Relaxed structures: P4/mbm YB4(100) on P4/mmm MnIr(110)

1 cell of YB4(100) on 2 of MnIr(110), with [001] along [1-10]; the film is strained by +1.4% and −3.9% in the plane and +0.2% along its normal. The learned potential PET-MAD placed the film on the substrate, for up to three pairs of terminations. DFT then relaxed up to 6 Å on each side of the interface, with the rest of the substrate held and the rest of the film rigid, and the same atoms of each slab alone.

The interface (32 B, 12 Ir, 12 Mn and 8 Y atoms), relaxed in r2SCAN+rVV10:
64
Lattice="0 3.8584 0 -7.1964 0 0 0 0 38.4" pbc="T T F"
Ir -5.397 0 6.942
Ir -1.799 0 6.942
Mn -3.598 1.929 6.942
Mn 0 1.929 6.942
Mn -3.598 0 8.872
Mn 0 0 8.872
Ir -5.397 1.929 8.872
Ir -1.799 1.929 8.872
Ir -5.397 0 10.801
Ir -1.799 0 10.801
Mn -3.598 1.929 10.801
Mn 0 1.929 10.801
Mn -7.195 0 12.703
Ir -5.391 1.929 12.729
Ir -1.806 1.929 12.72
Mn -3.599 0 12.753
Mn -0.013 1.929 14.602
Ir -5.444 0 14.692
Ir -1.75 0 14.68
Mn -3.597 1.929 14.692
Mn -3.59 0 16.449
Ir -5.489 1.929 16.582
Ir -1.76 1.929 16.592
Mn -7.163 0 16.761
B -1.818 0 18.193
Y -3.772 1.929 18.599
B -5.727 0 18.863
B -0.215 0 19.183
B -1.46 1.142 19.51
B -1.46 2.717 19.511
B -2.714 0.001 19.842
B -4.469 0 20.159
B -1.184 0.001 20.78
Y -6.431 1.928 20.788
Y -2.796 1.931 21.826
B -4.818 3.855 21.832
B -0.85 0.002 22.467
B -6.346 3.856 22.816
B -5.094 1.141 23.087
B -5.093 2.707 23.086
B -3.827 0 23.346
B -2.122 0.019 23.701
B -5.354 3.848 24.336
Y -0.159 1.927 24.39
Y -3.759 1.927 25.328
B -1.756 3.847 25.38
B -5.718 0.017 26.016
B -0.223 0.007 26.359
B -1.486 1.142 26.633
B -1.481 2.713 26.632
B -2.742 3.856 26.906
B -4.435 0.002 27.275
B -1.211 3.858 27.87
Y -6.396 1.934 27.954
B -4.837 0.002 28.946
Y -2.868 1.929 28.929
B -0.861 0.003 29.566
B -6.351 0 29.86
B -5.083 1.141 30.242
B -5.085 2.72 30.242
B -3.843 0.001 30.598
B -2.15 0 30.651
B -5.492 0.002 31.441
Y -0.109 1.933 31.429

The strained slab of P4/mbm YB4(100) alone (32 B and 8 Y atoms), relaxed in r2SCAN+rVV10:
40
Lattice="0 3.8584 0 -7.1964 0 0 0 0 26.88" pbc="T T F"
B -1.779 0.006 6.849
Y -3.537 1.935 6.851
B -5.616 0.005 7.694
B -0.104 0.005 7.716
B -1.356 1.145 8.049
B -1.356 2.725 8.05
B -2.61 0.006 8.438
B -4.306 0.005 8.748
B -1.109 0.007 9.35
Y -6.314 1.934 9.338
B -4.655 0.003 10.426
Y -2.673 1.936 10.36
B -0.72 0.009 11.046
B -6.218 0.004 11.407
B -4.955 1.146 11.659
B -4.953 2.716 11.658
B -3.691 0.007 11.946
B -1.987 0.026 12.282
B -5.219 3.854 12.916
Y -0.025 1.934 12.97
Y -3.624 1.934 13.908
B -1.622 3.854 13.961
B -5.583 0.024 14.596
B -0.088 0.014 14.939
B -1.351 1.149 15.213
B -1.347 2.72 15.212
B -2.607 0.004 15.486
B -4.3 0.009 15.855
B -1.076 0.006 16.45
Y -6.261 1.94 16.535
B -4.702 0.008 17.527
Y -2.733 1.935 17.509
B -0.726 0.01 18.147
B -6.216 0.007 18.44
B -4.948 1.148 18.823
B -4.95 2.726 18.823
B -3.709 0.008 19.179
B -2.015 0.007 19.232
B -5.357 0.008 20.021
Y -7.17 1.94 20.009
